Relaxed structures from a DFT study of these cases:
- the reaction Hf(SCH3)2* + F* + CH3SH(g) → Hf(SCH3)3* + HF(g) at a top Hf atom (originally bonded to 6 F) on HfF4(100)
- the reaction Hf(SCH3)3* + F* → Hf vacancy + HfF(SCH3)3(g) at a top Hf atom (originally bonded to 6 F) on HfF4(100)
- the reaction Hf* + 4 F* → Hf vacancy + HfF4(g) at a top Hf atom (originally bonded to 6 F) on HfF4(100)
- the reaction Hf* + 4 F* + 3 CH3SH(g) → Hf vacancy + HfF(SCH3)3(g) + 3 HF(g) at a top Hf atom (originally bonded to 6 F) on HfF4(100)
- the etch reaction HfF4(s) + 3 CH3SH(g) → HfF(SCH3)3(g) + 3 HF(g) of bulk HfF4 (C2/c)
- a top Hf atom (originally bonded to 6 F) carrying 2 SCH3 (the surface has 2 F fewer) on HfF4(100)
- a top Hf atom (originally bonded to 6 F) carrying 3 SCH3 (the surface has 3 F fewer) on HfF4(100)

They can include metastable forms and reference structures, such as a clean host or a free molecule. Learned potentials proposed many of the starting structures, and made any amorphous part.

A slab (3 C, 125 F, 9 H, 32 Hf and 3 S atoms), relaxed in r2SCAN+rVV10 with the first 54 atoms held:
172
Lattice="12.5099 0 0 -3.1301 12.1119 0 0 0 32.5" pbc="T T F"
F 6.862 3.337 6
F -0.847 4.198 6.009
F -0.958 9.393 6
F 3.844 10.254 6.009
F 12.185 1.041 6.611
F 3.534 3.062 6.595
F 4.365 7.097 6.611
F 8.224 9.118 6.595
F 9.27 5.714 6.898
F 1.45 11.769 6.898
F 7.005 0.626 7.086
F -0.815 6.682 7.086
F 9.272 3.13 7.294
F 1.452 9.186 7.294
Hf 7.364 2.529 7.61
Hf 10.753 4.718 7.566
Hf -0.456 8.585 7.61
Hf 2.933 10.774 7.566
F 1.586 2.205 8.095
F 6.276 8.261 8.095
F 4.196 5.037 8.199
F 8.885 11.093 8.199
F 5.468 2.561 8.308
F 10.158 8.617 8.308
F 11.482 2.902 8.389
F 3.661 8.958 8.389
Hf -0.117 1.059 8.47
Hf 3.429 3.119 8.461
Hf 4.573 7.115 8.47
Hf 8.118 9.175 8.461
F 7.421 4.031 8.985
F -0.319 5.206 9.028
F -0.399 10.087 8.985
F 4.371 11.262 9.028
F 1.973 4.347 9.243
F 6.662 10.404 9.243
F 10.512 0.708 9.254
F 3.602 1.217 9.28
F 8.157 1.512 9.276
F 6.129 6.044 9.302
F 2.691 6.764 9.254
F 8.292 7.274 9.28
F 0.337 7.568 9.277
F -1.691 12.1 9.302
F 9.638 5.04 9.384
F 1.818 11.096 9.384
F 0.243 1.979 10.409
F 4.248 3.604 10.396
Hf 7.881 5.522 10.368
Hf 1.084 5.927 10.354
F 4.932 8.034 10.41
F 8.938 9.661 10.396
Hf 0.06 11.578 10.368
Hf 5.774 11.983 10.354
F 7.152 0.305 11.411
F 6.286 4.601 11.427
F 2.771 5.397 11.421
F -0.671 6.366 11.402
F -1.534 10.647 11.409
F 7.476 11.462 11.413
F 4.667 0.392 11.508
F 2.283 0.907 11.525
F 9.423 1.513 11.525
F 8.655 3.919 11.47
F 0.604 4.201 11.454
F 9.346 6.453 11.507
F 6.978 6.984 11.506
F 1.629 7.582 11.496
F 0.846 9.982 11.474
F 5.305 10.263 11.459
Hf 0.908 2.268 12.334
F 2.777 3.07 12.339
Hf 4.382 4.423 12.313
F 4.685 6.441 12.335
Hf 5.612 8.324 12.33
Hf 9.083 10.485 12.307
F 0.004 0.391 12.358
F 7.479 9.145 12.355
F 11.411 2.576 12.717
F 3.619 8.636 12.709
F 9.85 8.634 12.748
F 5.163 2.569 12.756
Hf 5.973 0.703 13.113
F 7.546 2.069 13.103
Hf 9.412 2.885 13.138
F 10.324 4.756 13.08
Hf 10.637 6.774 13.115
F -0.267 8.129 13.069
Hf 1.621 8.911 13.12
F 2.518 10.805 13.094
F 0.886 3.594 13.932
F -0.212 5.786 13.888
F 5.637 9.659 13.947
F -2.09 10.823 13.929
F 4.497 11.821 13.929
F 4.029 0.517 13.986
F 9.745 0.992 14.018
F 1.624 1.213 14.041
F 5.652 4.776 13.962
F 3.152 4.858 13.961
F 8.726 6.56 14.032
F 1.916 7.015 13.97
F 6.297 7.258 14.002
F 0.293 10.209 14.049
F 7.897 10.972 13.973
F 8.053 4.196 14.053
Hf 1.411 5.269 15.041
F -1.705 7.526 15.033
F 2.411 9.202 15.044
F 6.097 1.412 15.05
F 10.131 3.226 15.065
Hf 6.154 11.321 15.066
Hf -0.623 11.735 15.084
Hf 7.089 5.71 15.15
F 8.351 0.765 16.14
F 2.244 3.64 16.082
F -0.248 4.457 16.07
F 0.508 6.828 16.117
F 7.103 9.839 16.126
F 4.586 10.423 16.147
F 6.668 3.864 16.2
F -1.022 10.007 16.229
F 1.174 11.258 16.178
F -2.385 12.077 16.196
F 8.805 5.237 16.29
F 2.828 6.062 16.29
F 5.398 6.141 16.253
F 7.534 7.375 16.292
F 10.626 0.127 16.407
F 2.846 1.149 16.422
Hf 6.927 1.972 16.982
Hf 10.422 4.17 16.971
Hf -0.889 8.077 16.968
Hf 2.707 10.114 16.97
F 11.471 2.362 17.128
F 9.628 8.527 17.082
F 4.889 2.145 17.172
F 1.018 8.928 17.226
F 6.321 0.001 17.344
F 8.798 2.903 17.277
F 10.861 6.164 17.312
F 3.728 8.275 17.267
Hf 12.046 0.543 17.78
Hf 3.022 2.726 17.816
F 4.375 4.335 17.868
Hf 7.694 8.734 17.896
Hf 3.986 6.357 18.008
F 8.776 10.693 18.124
F 1.23 1.588 18.263
S 1.713 4.808 18.646
F 6.238 9.795 18.551
F 10.561 4.098 18.849
S 6.432 6.582 18.807
F -0.877 8.185 18.841
F 2.636 10.133 18.849
F 6.902 2.141 18.854
F 11.277 0.848 19.469
F 8.598 8.451 19.537
F 3.452 2.188 19.567
H 4.853 8.927 20.123
S 3.25 7.071 20.182
H 0.535 3.758 20.427
C 1.303 4.529 20.395
C 6.694 6.547 20.606
H 0.91 5.461 20.792
H 7.657 6.069 20.771
C 4.122 8.538 20.826
H 2.183 4.223 20.953
H 6.718 7.555 21.005
H 3.366 9.296 21.009
H 5.894 5.968 21.057
H 4.6 8.265 21.765

A slab (3 C, 125 F, 9 H, 32 Hf and 3 S atoms), relaxed in r2SCAN+rVV10 with the first 54 atoms held:
172
Lattice="12.5099 0 0 -3.1301 12.1119 0 0 0 32.5" pbc="T T F"
F 6.862 3.337 6
F -0.847 4.198 6.009
F -0.958 9.393 6
F 3.844 10.254 6.009
F 12.185 1.041 6.611
F 3.534 3.062 6.595
F 4.365 7.097 6.611
F 8.224 9.118 6.595
F 9.27 5.714 6.898
F 1.45 11.769 6.898
F 7.005 0.626 7.086
F -0.815 6.682 7.086
F 9.272 3.13 7.294
F 1.452 9.186 7.294
Hf 7.364 2.529 7.61
Hf 10.753 4.718 7.566
Hf -0.456 8.585 7.61
Hf 2.933 10.774 7.566
F 1.586 2.205 8.095
F 6.276 8.261 8.095
F 4.196 5.037 8.199
F 8.885 11.093 8.199
F 5.468 2.561 8.308
F 10.158 8.617 8.308
F 11.482 2.902 8.389
F 3.661 8.958 8.389
Hf -0.117 1.059 8.47
Hf 3.429 3.119 8.461
Hf 4.573 7.115 8.47
Hf 8.118 9.175 8.461
F 7.421 4.031 8.985
F -0.319 5.206 9.028
F -0.399 10.087 8.985
F 4.371 11.262 9.028
F 1.973 4.347 9.243
F 6.662 10.404 9.243
F 10.512 0.708 9.254
F 3.602 1.217 9.28
F 8.157 1.512 9.276
F 6.129 6.044 9.302
F 2.691 6.764 9.254
F 8.292 7.274 9.28
F 0.337 7.568 9.277
F -1.691 12.1 9.302
F 9.638 5.04 9.384
F 1.818 11.096 9.384
F 0.243 1.979 10.409
F 4.248 3.604 10.396
Hf 7.881 5.522 10.368
Hf 1.084 5.927 10.354
F 4.932 8.034 10.41
F 8.938 9.661 10.396
Hf 0.06 11.578 10.368
Hf 5.774 11.983 10.354
F 7.145 0.319 11.385
F 8.663 3.894 11.424
F 6.283 4.603 11.419
F 2.766 5.394 11.431
F -0.655 6.347 11.426
F -1.525 10.655 11.417
F 7.474 11.453 11.403
F 4.665 0.383 11.499
F 2.29 0.927 11.518
F 9.437 1.498 11.538
F 0.608 4.197 11.462
F 9.342 6.447 11.518
F 6.974 6.984 11.514
F 1.636 7.57 11.505
F 0.859 9.975 11.471
F 5.3 10.262 11.453
F 0.012 0.389 12.334
Hf 0.91 2.275 12.339
Hf 4.378 4.426 12.319
F 4.677 6.449 12.341
Hf 5.607 8.329 12.332
Hf 9.078 10.484 12.304
F 2.777 3.083 12.372
F 7.482 9.14 12.375
F 5.161 2.567 12.747
F 11.426 2.565 12.741
F 3.607 8.631 12.715
F 9.874 8.631 12.714
F 10.359 4.751 13.011
Hf 5.976 0.704 13.091
F 7.548 2.094 13.092
Hf 9.418 2.897 13.114
Hf 10.647 6.769 13.128
F -0.251 8.091 13.068
Hf 1.614 8.905 13.124
F 2.514 10.806 13.126
F 4.556 11.833 13.834
F 8.085 4.277 13.927
F 5.661 4.783 13.92
F 5.608 9.659 13.937
F -2.137 10.816 13.936
F 7.86 11.019 13.942
F 4.006 0.52 13.965
F 1.602 1.222 14.036
F 0.899 3.619 13.971
F 3.167 4.862 14.023
F 1.886 6.985 14.014
F 6.298 7.268 14.017
F 0.244 10.2 14.006
F 9.752 1.049 14.071
F -0.277 5.768 14.051
F 8.762 6.602 14.053
F 6.141 1.325 15.006
F -1.7 7.615 15.027
F 2.356 9.184 15.041
F 10.132 3.294 15.052
Hf 1.436 5.255 15.129
Hf 7.107 5.7 15.108
Hf 6.13 11.344 15.055
Hf -0.647 11.734 15.062
F 6.755 3.8 15.988
F 7.083 9.775 16.001
F 8.324 0.794 16.143
F 4.542 10.47 16.115
F 1.112 11.22 16.117
F 0.699 -0.001 16.17
F 2.266 3.626 16.191
F 5.403 5.982 16.246
F 0.506 6.815 16.215
F -1.091 10.028 16.235
F -0.177 4.401 16.251
F 8.79 5.222 16.262
F 2.818 1.084 16.44
F 7.518 7.292 16.36
F 10.583 0.05 16.475
F 2.817 6.032 16.47
F 4.833 2.307 16.775
Hf 6.884 1.983 16.977
Hf 10.381 4.163 16.973
Hf -0.94 8.101 16.963
Hf 2.658 10.132 16.953
F 9.562 8.512 17.12
F 6.177 0.033 17.234
F 11.326 2.311 17.186
F 10.817 6.164 17.246
F 3.666 8.325 17.189
F 8.726 2.938 17.303
F 0.951 8.969 17.253
Hf 12.054 0.531 17.789
Hf 7.588 8.807 17.838
Hf 3.136 2.621 17.856
Hf 4.181 6.466 18.035
F 8.845 10.658 18.113
F 1.182 1.734 18.214
F 5.955 7.524 18.269
H 0.321 5.494 18.409
F 6.34 10.136 18.436
S 5.342 4.226 18.644
F 6.996 1.764 18.848
F -0.93 8.127 18.844
F 2.648 10.17 18.831
F 10.436 4.147 18.858
F 3.673 1.425 19.209
S 2.478 4.686 19.153
C 0.74 5.156 19.351
F 11.432 0.775 19.545
F 8.275 8.166 19.477
H 0.178 4.304 19.726
H 4.606 9.488 19.937
H 0.708 5.97 20.073
S 3.674 7.259 20.252
C 5.506 4.022 20.446
H 5.711 2.97 20.627
C 4.684 8.712 20.689
H 6.346 4.634 20.766
H 5.722 8.409 20.809
H 4.594 4.346 20.938
H 4.3 9.084 21.636

A slab (3 C, 125 F, 9 H, 32 Hf and 3 S atoms), relaxed in r2SCAN+rVV10 with the first 54 atoms held:
172
Lattice="12.5099 0 0 -3.1301 12.1119 0 0 0 32.5" pbc="T T F"
F 6.862 3.337 6
F -0.847 4.198 6.009
F -0.958 9.393 6
F 3.844 10.254 6.009
F 12.185 1.041 6.611
F 3.534 3.062 6.595
F 4.365 7.097 6.611
F 8.224 9.118 6.595
F 9.27 5.714 6.898
F 1.45 11.769 6.898
F 7.005 0.626 7.086
F -0.815 6.682 7.086
F 9.272 3.13 7.294
F 1.452 9.186 7.294
Hf 7.364 2.529 7.61
Hf 10.753 4.718 7.566
Hf -0.456 8.585 7.61
Hf 2.933 10.774 7.566
F 1.586 2.205 8.095
F 6.276 8.261 8.095
F 4.196 5.037 8.199
F 8.885 11.093 8.199
F 5.468 2.561 8.308
F 10.158 8.617 8.308
F 11.482 2.902 8.389
F 3.661 8.958 8.389
Hf -0.117 1.059 8.47
Hf 3.429 3.119 8.461
Hf 4.573 7.115 8.47
Hf 8.118 9.175 8.461
F 7.421 4.031 8.985
F -0.319 5.206 9.028
F -0.399 10.087 8.985
F 4.371 11.262 9.028
F 1.973 4.347 9.243
F 6.662 10.404 9.243
F 10.512 0.708 9.254
F 3.602 1.217 9.28
F 8.157 1.512 9.276
F 6.129 6.044 9.302
F 2.691 6.764 9.254
F 8.292 7.274 9.28
F 0.337 7.568 9.277
F -1.691 12.1 9.302
F 9.638 5.04 9.384
F 1.818 11.096 9.384
F 0.243 1.979 10.409
F 4.248 3.604 10.396
Hf 7.881 5.522 10.368
Hf 1.084 5.927 10.354
F 4.932 8.034 10.41
F 8.938 9.661 10.396
Hf 0.06 11.578 10.368
Hf 5.774 11.983 10.354
F 7.151 0.302 11.409
F 6.286 4.601 11.426
F 2.768 5.396 11.423
F -0.668 6.371 11.407
F -1.533 10.647 11.412
F 7.475 11.46 11.413
F 4.665 0.389 11.512
F 2.283 0.908 11.526
F 9.426 1.511 11.524
F 8.655 3.918 11.468
F 0.601 4.202 11.453
F 9.349 6.457 11.503
F 6.978 6.983 11.507
F 1.628 7.581 11.498
F 0.849 9.978 11.466
F 5.306 10.262 11.46
Hf 0.907 2.269 12.333
F 2.776 3.07 12.338
Hf 4.383 4.422 12.313
F 4.684 6.44 12.332
Hf 5.612 8.323 12.33
Hf 9.082 10.485 12.308
F 0.003 0.392 12.356
F 7.481 9.142 12.357
F 11.411 2.574 12.717
F 3.619 8.635 12.717
F 5.163 2.569 12.754
F 9.853 8.636 12.751
Hf 5.976 0.705 13.113
F 7.546 2.071 13.091
Hf 9.414 2.885 13.137
F 10.325 4.756 13.069
Hf 10.635 6.772 13.114
F -0.266 8.128 13.087
Hf 1.619 8.914 13.118
F 2.523 10.805 13.094
F 0.884 3.599 13.932
F -0.219 5.786 13.899
F 5.637 9.657 13.948
F -2.101 10.83 13.934
F 4.498 11.823 13.932
F 4.037 0.532 13.995
F 9.736 0.999 14.027
F 1.62 1.215 14.043
F 5.655 4.775 13.96
F 3.155 4.851 13.964
F 8.721 6.556 14.019
F 1.921 7.009 13.965
F 6.292 7.256 14.002
F 0.286 10.236 14.013
F 7.889 10.974 13.971
F 8.055 4.191 14.053
F 6.113 1.417 15.048
Hf 1.414 5.274 15.04
F -1.718 7.512 15.039
F 2.369 9.201 15.049
F 10.146 3.237 15.058
Hf 7.092 5.708 15.148
Hf 6.152 11.317 15.072
Hf -0.621 11.74 15.08
F 2.23 3.635 16.083
F -0.234 4.468 16.091
F 0.519 6.847 16.119
F 7.091 9.845 16.14
F 4.568 10.404 16.139
F 8.354 0.744 16.164
F 6.671 3.862 16.196
F -1.014 9.988 16.194
F 1.163 11.254 16.182
F -2.365 12.057 16.222
F 8.81 5.239 16.281
F 2.837 6.032 16.298
F 5.401 6.138 16.256
F 7.538 7.381 16.275
F 10.645 0.136 16.387
F 2.85 1.158 16.415
Hf 6.93 1.971 16.983
Hf 10.423 4.171 16.971
Hf -0.902 8.078 16.964
Hf 2.701 10.112 16.978
F 11.464 2.364 17.123
F 9.625 8.542 17.088
F 4.89 2.141 17.159
F 3.646 8.238 17.239
F 6.309 0.002 17.341
F 8.799 2.901 17.266
F 10.861 6.166 17.311
F 0.999 8.942 17.274
Hf 12.047 0.549 17.779
Hf 3.035 2.74 17.803
F 4.41 4.323 17.882
Hf 7.673 8.718 17.908
Hf 4.013 6.35 18.013
F 8.731 10.706 18.135
F 1.226 1.623 18.243
F 6.178 9.711 18.549
S 1.758 4.856 18.673
F 10.553 4.103 18.847
S 6.511 6.494 18.782
F -0.884 8.161 18.845
F 6.895 2.148 18.853
F 2.687 10.127 18.858
F 11.304 0.87 19.476
F 8.603 8.464 19.538
F 3.441 2.179 19.552
H 1.319 7.392 19.804
S 3.733 7.203 20.249
C 1.498 4.513 20.443
H 1.22 3.467 20.552
C 6.773 6.516 20.58
C 2.01 7.705 20.583
H 2.001 8.79 20.648
H 7.844 6.424 20.736
H 0.68 5.141 20.786
H 2.407 4.724 21
H 6.246 5.668 21.01
H 6.405 7.445 21.006
H 1.71 7.275 21.536

A slab (3 C, 125 F, 9 H, 32 Hf and 3 S atoms), relaxed in r2SCAN+rVV10 with the first 54 atoms held:
172
Lattice="12.5099 0 0 -3.1301 12.1119 0 0 0 32.5" pbc="T T F"
F 6.862 3.337 6
F -0.847 4.198 6.009
F -0.958 9.393 6
F 3.844 10.254 6.009
F 12.185 1.041 6.611
F 3.534 3.062 6.595
F 4.365 7.097 6.611
F 8.224 9.118 6.595
F 9.27 5.714 6.898
F 1.45 11.769 6.898
F 7.005 0.626 7.086
F -0.815 6.682 7.086
F 9.272 3.13 7.294
F 1.452 9.186 7.294
Hf 7.364 2.529 7.61
Hf 10.753 4.718 7.566
Hf -0.456 8.585 7.61
Hf 2.933 10.774 7.566
F 1.586 2.205 8.095
F 6.276 8.261 8.095
F 4.196 5.037 8.199
F 8.885 11.093 8.199
F 5.468 2.561 8.308
F 10.158 8.617 8.308
F 11.482 2.902 8.389
F 3.661 8.958 8.389
Hf -0.117 1.059 8.47
Hf 3.429 3.119 8.461
Hf 4.573 7.115 8.47
Hf 8.118 9.175 8.461
F 7.421 4.031 8.985
F -0.319 5.206 9.028
F -0.399 10.087 8.985
F 4.371 11.262 9.028
F 1.973 4.347 9.243
F 6.662 10.404 9.243
F 10.512 0.708 9.254
F 3.602 1.217 9.28
F 8.157 1.512 9.276
F 6.129 6.044 9.302
F 2.691 6.764 9.254
F 8.292 7.274 9.28
F 0.337 7.568 9.277
F -1.691 12.1 9.302
F 9.638 5.04 9.384
F 1.818 11.096 9.384
F 0.243 1.979 10.409
F 4.248 3.604 10.396
Hf 7.881 5.522 10.368
Hf 1.084 5.927 10.354
F 4.932 8.034 10.41
F 8.938 9.661 10.396
Hf 0.06 11.578 10.368
Hf 5.774 11.983 10.354
F 7.152 0.305 11.411
F 6.287 4.601 11.427
F 2.77 5.397 11.421
F -0.671 6.367 11.402
F -1.534 10.647 11.409
F 7.476 11.462 11.414
F 4.666 0.392 11.508
F 2.283 0.907 11.525
F 9.424 1.513 11.524
F 8.656 3.919 11.471
F 0.603 4.202 11.454
F 9.347 6.453 11.507
F 6.978 6.984 11.506
F 1.629 7.581 11.497
F 0.846 9.981 11.473
F 5.305 10.263 11.459
Hf 0.908 2.268 12.334
F 2.777 3.07 12.339
Hf 4.382 4.423 12.313
F 4.685 6.441 12.334
Hf 5.612 8.324 12.33
Hf 9.083 10.485 12.307
F 0.003 0.391 12.358
F 7.48 9.144 12.355
F 11.411 2.576 12.717
F 3.619 8.636 12.709
F 9.85 8.634 12.748
F 5.163 2.569 12.756
Hf 5.973 0.704 13.113
F 7.546 2.069 13.101
Hf 9.413 2.885 13.139
F 10.324 4.756 13.082
Hf 10.637 6.773 13.114
F -0.267 8.129 13.071
Hf 1.622 8.911 13.12
F 2.519 10.805 13.092
F 0.886 3.593 13.933
F -0.21 5.786 13.885
F 5.637 9.659 13.947
F -2.091 10.823 13.929
F 4.496 11.821 13.93
F 4.031 0.519 13.987
F 9.744 0.992 14.018
F 1.624 1.212 14.041
F 5.652 4.776 13.961
F 3.152 4.857 13.962
F 8.723 6.559 14.028
F 1.917 7.016 13.971
F 6.295 7.258 14.001
F 0.294 10.212 14.045
F 7.896 10.972 13.973
F 8.052 4.194 14.054
F 6.099 1.413 15.05
Hf 1.411 5.27 15.041
F -1.707 7.52 15.033
F 2.409 9.203 15.045
F 10.133 3.225 15.065
Hf 7.089 5.71 15.148
Hf 6.154 11.321 15.067
Hf -0.623 11.735 15.084
F 8.351 0.763 16.142
F 2.242 3.64 16.082
F -0.249 4.458 16.071
F 0.508 6.829 16.116
F 7.103 9.842 16.128
F 4.585 10.422 16.148
F 6.667 3.865 16.2
F -1.021 10.004 16.223
F 1.173 11.257 16.18
F -2.383 12.074 16.199
F 8.805 5.239 16.288
F 2.828 6.061 16.291
F 5.397 6.143 16.251
F 7.535 7.378 16.286
F 10.63 0.131 16.404
F 2.845 1.149 16.42
Hf 6.926 1.973 16.982
Hf 10.419 4.172 16.973
Hf -0.889 8.077 16.967
Hf 2.707 10.113 16.972
F 11.469 2.366 17.14
F 9.628 8.53 17.076
F 4.889 2.143 17.171
F 1.018 8.927 17.229
F 6.32 0.001 17.345
F 8.797 2.902 17.272
F 10.862 6.166 17.314
F 3.727 8.274 17.269
Hf 12.046 0.542 17.781
Hf 3.022 2.725 17.816
F 4.375 4.334 17.864
Hf 7.696 8.731 17.895
Hf 3.99 6.355 18.008
F 8.774 10.692 18.125
F 1.23 1.586 18.263
S 1.714 4.807 18.647
F 6.239 9.788 18.554
S 6.441 6.572 18.797
F -0.883 8.193 18.84
F 6.9 2.146 18.853
F 10.538 4.109 18.852
F 2.638 10.133 18.851
F 11.281 0.844 19.472
F 8.604 8.442 19.533
F 3.452 2.187 19.566
H 4.871 8.915 20.128
S 3.265 7.062 20.188
H 0.527 3.761 20.424
C 1.3 4.527 20.394
C 6.719 6.523 20.593
H 7.707 6.096 20.743
H 0.913 5.46 20.794
C 4.138 8.529 20.831
H 2.178 4.213 20.953
H 5.955 5.892 21.039
H 6.689 7.523 21.01
H 3.384 9.289 21.012
H 4.614 8.255 21.771

A molecule (3 C, 1 F, 9 H, 1 Hf and 3 S atoms), relaxed in r2SCAN+rVV10:
17
pbc="F F F"
Hf -0.14 0.473 -0.333
F 0.142 2.335 -0.149
S 0.563 -0.203 -2.517
C -0.159 -1.831 -2.078
H -0.963 -2.065 -2.771
H 0.62 -2.588 -2.118
H -0.588 -1.872 -1.062
S 1.254 -0.615 1.292
C 2.792 0.212 0.714
H 2.594 1.153 0.197
H 3.396 0.435 1.59
H 3.335 -0.453 0.046
S -2.405 -0.124 0.188
C -2.577 1.105 1.543
H -1.647 1.638 1.751
H -3.34 1.828 1.264
H -2.876 0.574 2.443

A molecule (3 C, 1 F, 9 H, 1 Hf and 3 S atoms), relaxed in r2SCAN+rVV10:
17
pbc="F F F"
Hf 0.314 -0.301 -1.052
F -0.114 1.074 -2.277
S 0.791 -2.399 -2.075
C 0.643 -3.052 -0.368
H -0.24 -3.682 -0.29
H 1.543 -3.613 -0.13
H 0.558 -2.267 0.406
S 2.277 0.382 0.153
C 1.464 1.872 0.855
H 2.197 2.676 0.868
H 0.615 2.21 0.255
H 1.122 1.66 1.865
S -1.552 -0.45 0.476
C -2.284 1.227 0.341
H -2.066 1.69 -0.619
H -1.908 1.853 1.148
H -3.361 1.119 0.444
